Relaxed surfaces of BaCN2 (R-3c)

Miller indices refer to the conventional cell with roughly a = 15.2 Å, c = 7.5 Å. A slab's termination, or an adsorbate's site, needn't be the most stable one. Unless it was free, the lattice is the bulk crystal's, which may come from another functional.

A (11-20) slab (12 Ba, 12 C and 24 N atoms), relaxed in r2SCAN+rVV10:
48
Lattice="7.5399 0 0 2.5133 8.4751 0 0 0 28.296" pbc="T T F"
N 4.578 3.188 7.978
N 1.705 5.287 7.978
C 5.709 2.82 8.284
C 8.114 5.656 8.284
Ba 1.97 2.595 8.423
Ba 4.313 5.88 8.423
N 6.825 2.428 8.646
N 6.998 6.047 8.646
Ba 5.655 0 9.677
C 1.885 0 10.045
N 2.99 0.541 10.017
N 3.293 7.934 10.017
Ba 6.912 4.238 10.909
N 2.082 3.61 11.009
C 3.142 4.238 10.99
N 4.202 4.865 11.009
N 5.904 1.777 11.934
N 7.919 6.698 11.934
C 6.968 1.489 12.486
C 6.856 6.987 12.486
Ba 3.212 1.578 12.646
Ba 3.071 6.897 12.646
N 0.488 1.222 13.057
N 5.795 7.253 13.057
N 4.258 1.222 15.239
N 9.565 7.253 15.239
Ba 6.982 1.578 15.65
Ba 6.841 6.897 15.65
C 3.198 1.489 15.81
C 3.086 6.987 15.81
N 2.134 1.777 16.362
N 4.149 6.698 16.362
N 5.852 3.61 17.287
C 6.912 4.238 17.306
N 7.972 4.865 17.287
Ba 3.142 4.238 17.387
C 5.655 0 18.251
N 6.76 0.541 18.279
N 7.063 7.934 18.279
Ba 1.885 0 18.619
N 3.055 2.428 19.65
N 3.228 6.047 19.65
Ba 5.74 2.595 19.873
Ba 8.083 5.88 19.873
C 1.939 2.82 20.012
C 4.344 5.656 20.012
N 8.348 3.188 20.318
N 5.475 5.287 20.318

A (41-50) slab (24 Ba, 24 C and 48 N atoms), relaxed in r2SCAN+rVV10:
96
Lattice="7.5399 0 0 2.5133 22.4231 0 0 0 28.3966" pbc="T T F"
N 7.246 10.652 7.946
Ba 4.653 9.843 8.228
C 8.381 10.247 8.17
N 1.96 9.787 8.441
N 4.311 12.535 8.714
Ba 0.867 7.256 8.804
C 4.588 6.852 8.93
N 5.712 7.374 8.919
N 3.449 6.403 8.97
C 3.194 12.884 9.084
Ba 6.928 13.071 9.225
N 2.086 13.22 9.523
N 7.989 4.96 10.294
C 6.865 4.781 10.75
N 2.095 18.662 10.76
N 4.785 9.987 11.031
Ba 7.035 17.928 11.035
C 3.229 18.242 10.977
Ba 3.049 4.658 11.068
C 5.827 10.64 11.15
Ba 2.066 10.797 11.123
N 4.347 17.778 11.231
N 5.748 4.646 11.269
N 6.855 11.298 11.303
Ba 3.209 15.146 11.336
N 1.005 8.193 11.429
N 5.884 14.501 11.385
N 6.753 20.594 11.499
C 6.989 14.97 11.662
Ba 5.787 7.487 11.793
C 2.021 7.651 11.873
N 8.09 15.469 11.889
C 5.654 20.874 11.964
Ba 9.395 21.06 12.062
N 3.028 7.113 12.339
N 4.559 21.142 12.482
N 3.002 12.776 12.872
Ba 5.707 12.606 13.539
C 1.961 12.803 13.53
N 1.924 4.136 13.57
Ba 6.756 3.619 13.688
N 7.215 18.059 13.816
C 2.996 3.661 13.955
Ba 4.498 18.695 13.988
C 8.279 18.657 13.966
N 3.464 16.045 14.107
N 6.629 6.408 14.215
N 8.451 12.812 14.181
N 9.338 19.256 14.164
N 8.255 22.386 14.233
N 4.076 3.174 14.289
Ba 3.042 0.525 14.408
C 6.801 0.562 14.431
C 4.544 15.559 14.442
N 0.325 1.161 14.58
Ba 8.324 15.601 14.708
N 5.616 15.084 14.827
C 5.579 6.417 14.866
Ba 1.833 6.614 14.857
N 4.538 6.444 15.524
N 5.494 20.5 15.914
N 4.512 12.107 16.057
Ba 8.198 20.583 16.335
C 4.399 20.769 16.433
N 6.99 3.751 16.507
C 5.519 11.569 16.523
Ba 1.753 11.732 16.603
C 0.551 4.25 16.734
N 3.3 21.049 16.897
N 1.656 4.719 17.011
N 6.535 11.026 16.968
Ba 4.331 4.073 17.061
N 8.225 7.922 17.093
N 1.792 14.574 17.127
N 3.193 1.442 17.166
C 1.713 8.58 17.247
Ba 5.474 8.423 17.273
Ba 4.491 14.562 17.329
C 4.311 0.978 17.419
Ba 0.505 1.292 17.362
N 2.755 9.233 17.366
N 5.445 0.558 17.636
C 8.215 14.438 17.647
N 7.091 14.26 18.103
N 5.454 6 18.874
Ba 8.152 6.148 19.172
C 4.346 6.336 19.312
N 4.091 12.816 19.427
N 1.828 11.846 19.477
C 2.951 12.367 19.467
Ba 6.673 11.964 19.592
N 3.229 6.685 19.683
N 5.58 9.433 19.956
C 6.699 8.972 20.227
Ba 2.887 9.377 20.168
N 7.834 8.568 20.451

A (10-10) slab (18 Ba, 18 C and 36 N atoms), relaxed in r2SCAN+rVV10:
72
Lattice="7.5399 0 0 0 14.6793 0 0 0 27.827" pbc="T T F"
Ba 2.192 1.338 8.105
N 4.781 2.196 8.086
N 1.011 12.483 8.086
Ba 5.962 13.341 8.105
C 5.917 1.739 8.15
C 2.147 12.94 8.15
N 7.037 1.221 8.259
N 3.267 13.459 8.259
N 1.801 3.877 9.106
N 5.571 10.802 9.106
C 0.685 4.144 9.54
C 4.455 10.536 9.54
Ba 4.404 4.314 9.801
Ba 0.634 10.365 9.801
N 7.114 4.381 10.036
N 3.344 10.299 10.036
N 2.311 0.929 10.87
N 6.081 13.75 10.87
Ba 7.107 1.679 11.095
Ba 3.337 13 11.095
C 3.338 1.543 11.176
C 7.108 13.136 11.176
N 4.352 2.156 11.511
N 0.582 12.523 11.511
N 3.239 5.279 12.164
Ba 0.573 5.85 12.24
Ba 4.343 8.83 12.24
N 7.009 9.4 12.164
C 4.341 5.737 12.48
C 0.571 8.942 12.48
N 5.446 6.209 12.734
N 1.676 8.471 12.734
N 0.411 3.221 13.249
N 4.181 11.458 13.249
Ba 3.142 3.049 13.913
C 6.912 3.226 13.913
C 3.142 11.454 13.913
Ba 6.912 11.63 13.913
N 5.873 3.221 14.578
N 2.103 11.458 14.578
N 0.837 6.209 15.093
N 4.607 8.471 15.093
C 1.943 5.737 15.347
C 5.713 8.942 15.347
Ba 5.71 5.85 15.587
Ba 1.94 8.83 15.587
N 3.044 5.279 15.663
N 6.814 9.4 15.663
N 1.931 2.156 16.316
N 5.701 12.523 16.316
C 2.945 1.543 16.651
Ba 6.717 1.679 16.732
Ba 2.947 13 16.732
C 6.715 13.136 16.651
N 3.972 0.929 16.957
N 0.202 13.75 16.957
N 6.71 4.381 17.791
N 2.94 10.299 17.791
Ba 1.88 4.314 18.026
Ba 5.65 10.365 18.026
C 5.598 4.144 18.287
C 1.828 10.536 18.287
N 4.482 3.877 18.721
N 0.712 10.802 18.721
N 6.786 1.221 19.568
N 3.016 13.459 19.568
Ba 4.091 1.338 19.722
C 0.366 1.739 19.677
N 1.502 2.196 19.741
N 5.272 12.483 19.741
C 4.136 12.94 19.677
Ba 0.321 13.341 19.722

A (11-20) slab (18 Ba, 18 C and 36 N atoms), relaxed in r2SCAN+rVV10 with the first 24 atoms held:
72
Lattice="7.5399 0 0 2.5133 8.4751 0 0 0 35.6357" pbc="T T F"
N 4.232 1.205 15.24
N 9.591 7.27 15.24
C 3.142 1.472 15.745
Ba 6.912 1.608 15.666
Ba 6.912 6.867 15.666
C 3.142 7.003 15.745
N 2.051 1.776 16.228
N 4.232 6.699 16.228
Ba 3.142 4.238 17.184
N 5.821 3.667 17.32
C 6.912 4.238 17.342
N 8.002 4.808 17.32
C 5.655 0 18.294
N 6.745 0.571 18.316
N 7.078 7.904 18.316
Ba 1.885 0 18.451
N 2.976 2.462 19.407
N 3.308 6.013 19.407
C 1.885 2.766 19.891
C 4.398 5.709 19.891
Ba 5.655 2.63 19.969
Ba 8.168 5.846 19.969
N 8.334 3.032 20.396
N 5.489 5.443 20.396
N 4.579 3.187 7.974
N 1.705 5.289 7.974
C 5.707 2.82 8.29
C 8.116 5.655 8.29
Ba 1.967 2.597 8.418
Ba 4.316 5.878 8.418
N 6.821 2.431 8.66
N 7.002 6.044 8.66
Ba 5.655 0 9.688
C 1.885 0 10.035
N 2.99 0.541 10.01
N 3.293 7.934 10.01
Ba 6.912 4.238 10.921
N 2.085 3.605 11.002
C 3.142 4.238 10.985
N 4.199 4.87 11.002
N 5.866 1.788 11.943
N 7.958 6.687 11.943
C 6.93 1.494 12.492
C 6.893 6.981 12.492
Ba 3.183 1.569 12.638
Ba 3.101 6.906 12.638
N 0.454 1.229 13.057
N 5.829 7.246 13.057
N 4.573 3.009 22.579
N 1.711 5.466 22.579
Ba 1.844 2.668 22.998
Ba 4.439 5.807 22.998
C 5.636 2.743 23.144
C 8.187 5.732 23.144
N 6.701 2.45 23.693
N 7.122 6.025 23.693
N 2.942 0.633 24.634
N 3.341 7.842 24.634
C 1.885 0 24.651
Ba 5.655 0 24.715
N 2.037 3.696 25.626
C 3.142 4.238 25.6
N 4.247 4.779 25.626
Ba 6.912 4.238 25.947
N 5.745 1.807 26.976
N 8.078 6.668 26.976
Ba 3.059 1.64 27.218
Ba 3.224 6.835 27.218
C 6.86 1.418 27.346
C 6.964 7.057 27.346
N 0.448 1.051 27.662
N 5.835 7.424 27.662
